Relaxed point defects in Mg4Ta2O9 (P-3c1)

Each is one defect in a periodic cell, named by the atoms that it adds and removes. Nearby atoms may have rearranged, and its site needn't be the most stable one. Unless it was free, the lattice is the bulk crystal's, which may come from another functional.

One interstitial Co atom (CoMg32O72Ta16, atomic moments summing to 2.8 μB), loosely relaxed in r2SCAN:
121
Lattice="10.3113 0 0 5.1556 8.9298 0 0 0 14.0305" pbc="T T T"
Mg 10.322 2.98 0.229
Mg 7.744 7.432 0.228
Mg 12.89 7.439 0.226
O 3.433 0.129 1.197
O 8.594 0.124 1.187
O 0.979 1.425 1.188
O 6.135 1.457 1.162
O 3.357 2.888 1.153
O 8.493 2.897 1.2
O 5.987 4.573 1.165
O 11.188 4.593 1.19
O 3.563 5.893 1.197
O 8.713 5.885 1.192
O 5.912 7.371 1.187
O 11.064 7.381 1.189
Ta 2.591 4.466 2.01
Ta 7.749 4.459 2.017
Ta 5.161 8.926 1.996
Ta 10.31 8.926 2.011
Co 5.146 2.971 2.326
Mg 2.553 1.464 2.668
Mg 7.769 1.47 2.668
Mg 10.321 5.95 2.66
Mg 5.162 5.985 2.668
O 6.656 0.016 3.508
O 9.584 1.292 3.505
O 4.399 1.361 3.525
O 6.929 3.117 3.521
O 1.86 3.159 3.509
O 4.146 4.438 3.523
O 9.251 4.446 3.504
O 6.974 5.754 3.507
O 12.16 5.767 3.505
O 9.559 7.636 3.505
O 14.718 7.643 3.505
O 6.651 8.913 3.505
Mg 10.326 2.964 4.348
Mg 7.732 7.436 4.349
Mg 12.899 7.448 4.349
Mg 5.164 2.974 4.676
Ta 7.756 4.471 4.999
Ta 12.881 4.472 5.013
Ta 5.163 8.926 5.018
Ta 10.319 8.907 5.011
O 11.07 1.551 5.826
O 8.713 3.026 5.815
O 11.169 4.336 5.821
O 8.497 6.023 5.816
O 13.652 6.019 5.821
O 6.133 7.499 5.826
O 11.293 7.49 5.819
O 8.592 8.802 5.821
O 13.752 8.8 5.827
O 5.893 1.527 5.887
O 3.545 3.063 5.886
O 6.049 4.329 5.886
Mg 2.583 1.485 6.799
Mg 7.742 1.485 6.797
Mg 5.167 5.95 6.798
Mg 10.316 5.949 6.793
Mg 10.313 2.97 7.239
Mg 7.741 7.441 7.238
Mg 12.9 7.436 7.24
Mg 5.165 2.974 7.365
O 1.726 0.125 8.198
O 6.888 0.115 8.199
O 4.181 1.421 8.226
O 9.348 1.42 8.199
O 1.825 2.908 8.2
O 7.001 2.898 8.226
O 4.308 4.601 8.226
O 9.468 4.593 8.194
O 6.775 5.897 8.202
O 11.919 5.891 8.195
O 4.417 7.373 8.198
O 9.57 7.365 8.194
Ta 7.749 4.472 9.008
Ta 12.883 4.462 9.009
Ta 5.164 8.926 9.012
Ta 10.324 8.915 9.008
Mg 2.585 1.475 9.687
Mg 7.75 1.489 9.687
Mg 10.318 5.95 9.681
Mg 5.156 5.955 9.687
O 8.828 -0.001 10.523
O 0.756 1.286 10.522
O 5.916 1.279 10.503
O 3.319 3.167 10.505
O 8.502 3.176 10.516
O 6.254 4.473 10.505
O 11.399 4.464 10.524
O 8.492 5.759 10.523
O 13.629 5.761 10.516
O 5.907 7.633 10.523
O 11.067 7.627 10.523
O 8.828 8.911 10.516
Mg 5.164 2.974 11.246
Mg 10.321 2.968 11.36
Mg 7.735 7.44 11.36
Mg 12.901 7.442 11.36
Ta 7.756 4.469 12.024
Ta 12.883 4.47 12.022
Ta 5.163 8.926 12.029
Ta 10.32 8.911 12.022
O 4.386 1.551 12.786
O 9.58 1.552 12.845
O 6.784 3.008 12.783
O 11.931 3.037 12.844
O 9.468 4.332 12.846
O 4.321 4.357 12.785
O 6.99 6.011 12.845
O 12.146 6.02 12.847
O 9.345 7.498 12.845
O 14.497 7.506 12.844
O 6.882 8.788 12.844
O 12.036 8.803 12.845
Mg 2.579 1.471 13.794
Mg 7.756 1.488 13.797
Mg 5.156 5.96 13.797
Mg 10.317 5.95 13.807
Mg 5.168 2.974 13.98

One interstitial Co atom (CoMg32O72Ta16, charge +2, atomic moments summing to 3 μB), loosely relaxed in r2SCAN:
121
Lattice="10.3113 0 0 5.1556 8.9298 0 0 0 14.0305" pbc="T T T"
Mg 10.311 2.96 0.193
Mg 7.719 7.448 0.193
Mg 12.903 7.45 0.192
O 3.441 0.129 1.192
O 8.574 0.145 1.189
O 0.989 1.431 1.19
O 6.043 1.508 1.231
O 3.418 2.93 1.212
O 8.47 2.912 1.191
O 5.988 4.514 1.204
O 11.155 4.591 1.171
O 3.548 5.881 1.19
O 8.714 5.901 1.17
O 5.897 7.361 1.188
O 11.07 7.361 1.171
Ta 10.31 0.002 1.987
Ta 7.787 4.49 1.981
Ta 12.842 4.496 1.983
Ta 10.298 8.86 1.993
Co 5.17 2.983 2.362
Mg 2.549 1.472 2.683
Mg 7.762 1.462 2.683
Mg 10.314 5.943 2.677
Mg 5.159 5.994 2.673
O 9.575 1.289 3.498
O 4.427 1.386 3.513
O 6.886 3.136 3.502
O 1.843 3.19 3.5
O 4.158 4.377 3.488
O 9.2 4.431 3.481
O 6.997 5.734 3.498
O 12.187 5.749 3.48
O 14.716 7.647 3.497
O 9.55 7.664 3.48
O 6.638 8.92 3.497
O 11.781 8.927 3.499
Mg 10.303 2.953 4.352
Mg 12.909 7.444 4.354
Mg 7.717 7.454 4.352
Mg 5.151 2.97 4.735
Ta 12.863 4.444 5.032
Ta 7.731 4.489 5.036
Ta 5.155 8.927 5.022
Ta 10.332 8.916 5.036
O 11.057 1.559 5.817
O 8.691 3.041 5.8
O 11.158 4.344 5.816
O 8.493 6.022 5.815
O 13.643 6 5.793
O 6.132 7.499 5.817
O 11.281 7.485 5.811
O 8.6 8.805 5.804
O 13.741 8.795 5.819
O 5.892 1.522 5.904
O 3.527 3.06 5.901
O 6.042 4.337 5.899
Mg 2.566 1.476 6.815
Mg 7.746 1.482 6.816
Mg 5.151 5.963 6.813
Mg 10.31 5.953 6.819
Mg 10.307 2.968 7.256
Mg 7.728 7.445 7.257
Mg 12.895 7.441 7.255
Mg 5.155 2.974 7.419
O 1.713 0.127 8.191
O 6.873 0.116 8.195
O 4.17 1.413 8.223
O 9.34 1.419 8.191
O 1.82 2.915 8.194
O 7.001 2.903 8.223
O 4.294 4.608 8.221
O 9.457 4.594 8.186
O 6.77 5.892 8.194
O 11.913 5.891 8.185
O 4.41 7.377 8.19
O 9.563 7.368 8.188
Ta 7.745 4.476 9.013
Ta 12.872 4.467 9.01
Ta 5.153 8.927 9.015
Ta 10.315 8.912 9.013
Mg 2.574 1.477 9.69
Mg 7.741 1.49 9.691
Mg 5.148 5.958 9.689
Mg 10.311 5.952 9.689
O 8.819 0.002 10.521
O 0.747 1.289 10.52
O 5.906 1.279 10.505
O 3.309 3.172 10.504
O 8.49 3.178 10.514
O 6.248 4.476 10.505
O 11.393 4.467 10.524
O 8.483 5.758 10.523
O 13.621 5.761 10.511
O 5.898 7.635 10.521
O 11.057 7.632 10.526
O 8.82 8.915 10.514
Mg 5.154 2.976 11.228
Mg 10.312 2.97 11.344
Mg 7.728 7.442 11.345
Mg 12.894 7.444 11.343
Ta 7.745 4.466 12.004
Ta 12.88 4.474 12.004
Ta 5.157 8.929 12.011
Ta 10.306 8.917 12.007
O 4.371 1.55 12.791
O 9.579 1.555 12.844
O 6.781 3.011 12.792
O 9.451 4.327 12.846
O 4.312 4.367 12.788
O 12.147 6.021 12.844
O 9.335 7.508 12.847
O 14.486 7.517 12.844
O 6.869 8.787 12.845
O 11.938 3.053 12.865
O 6.987 5.996 12.862
O 12.008 8.814 12.87
Mg 10.312 5.952 13.747
Mg 2.568 1.47 13.776
Mg 7.759 1.489 13.769
Mg 5.146 5.971 13.772
Mg 5.152 2.978 13.944

One interstitial Co atom (CoMg32O72Ta16, charge +4, atomic moments summing to 1 μB), relaxed in r2SCAN:
121
Lattice="10.3113 0 0 5.1556 8.9298 0 0 0 14.0305" pbc="T T T"
Mg 10.328 2.954 0.17
Mg 7.705 7.431 0.171
Mg 12.896 7.468 0.169
O 3.437 0.13 1.187
O 8.559 0.159 1.19
O 1.009 1.432 1.187
O 8.474 2.906 1.191
O 11.151 4.595 1.171
O 3.556 5.886 1.19
O 8.713 5.898 1.174
O 5.891 7.332 1.19
O 11.064 7.36 1.173
O 5.963 1.623 1.326
O 3.562 2.95 1.318
O 5.922 4.347 1.327
Ta 7.83 4.479 1.99
Ta 12.826 4.535 1.976
Ta 10.279 8.839 1.981
Ta 15.464 8.928 1.975
Co 5.152 2.981 2.395
Mg 7.764 1.436 2.671
Mg 2.516 1.481 2.657
Mg 5.184 6.009 2.666
Mg 10.313 5.954 2.672
O 4.449 1.559 3.424
O 6.757 3.072 3.432
O 4.277 4.292 3.423
O 1.482 -0.001 3.481
O 9.57 1.281 3.483
O 1.863 3.212 3.499
O 9.176 4.398 3.466
O 7.012 5.718 3.5
O 12.23 5.74 3.464
O 4.415 7.644 3.484
O 9.534 7.719 3.463
O 11.751 8.928 3.501
Mg 10.282 2.926 4.361
Mg 12.945 7.438 4.36
Mg 7.708 7.491 4.359
Mg 5.165 2.973 4.799
Ta 5.156 8.929 5.02
Ta 12.817 4.416 5.066
Ta 7.725 4.548 5.064
Ta 10.391 8.89 5.067
O 11.051 1.569 5.804
O 8.661 3.05 5.753
O 11.127 4.351 5.826
O 8.517 6.045 5.824
O 13.649 5.972 5.755
O 6.145 7.503 5.803
O 11.289 7.456 5.827
O 8.625 8.833 5.753
O 13.738 8.783 5.805
O 5.903 1.513 5.907
O 3.52 3.057 5.898
O 6.046 4.353 5.905
Mg 2.567 1.47 6.823
Mg 7.754 1.484 6.824
Mg 5.148 5.97 6.825
Mg 10.309 5.951 6.878
Mg 10.305 2.961 7.288
Mg 12.904 7.442 7.287
Mg 7.724 7.451 7.285
Mg 5.156 2.974 7.476
O 1.714 0.132 8.177
O 6.869 0.117 8.189
O 4.167 1.408 8.219
O 9.338 1.416 8.178
O 1.825 2.919 8.187
O 7.007 2.903 8.219
O 4.291 4.613 8.218
O 9.457 4.59 8.191
O 6.773 5.889 8.189
O 11.915 5.893 8.191
O 4.415 7.376 8.178
O 9.559 7.371 8.191
Ta 7.742 4.475 9.016
Ta 12.874 4.466 9.016
Ta 5.155 8.928 8.999
Ta 10.315 8.915 9.016
Mg 2.576 1.478 9.687
Mg 7.74 1.49 9.687
Mg 5.147 5.956 9.688
Mg 10.309 5.952 9.714
O 8.821 0.003 10.511
O 0.748 1.287 10.51
O 5.906 1.276 10.508
O 3.306 3.173 10.508
O 8.484 3.176 10.518
O 6.25 4.476 10.509
O 11.397 4.466 10.537
O 8.479 5.753 10.538
O 13.625 5.759 10.516
O 5.896 7.635 10.511
O 11.054 7.636 10.538
O 8.819 8.92 10.517
Mg 5.154 2.975 11.212
Mg 10.309 2.968 11.329
Mg 7.726 7.444 11.33
Mg 12.894 7.444 11.329
Ta 7.744 4.457 12.011
Ta 12.885 4.477 12.009
Ta 5.155 8.929 11.989
Ta 10.298 8.92 12.009
O 4.358 1.548 12.801
O 9.612 1.565 12.835
O 6.785 3.001 12.806
O 9.454 4.319 12.849
O 4.315 4.376 12.802
O 9.325 7.507 12.849
O 14.458 7.541 12.836
O 6.86 8.749 12.837
O 11.974 3.057 12.91
O 6.97 5.957 12.911
O 12.15 6.028 12.85
O 11.983 8.842 12.912
Mg 2.547 1.415 13.712
Mg 7.809 1.498 13.71
Mg 5.106 6.013 13.708
Mg 10.309 5.951 13.7
Mg 5.148 2.973 13.914
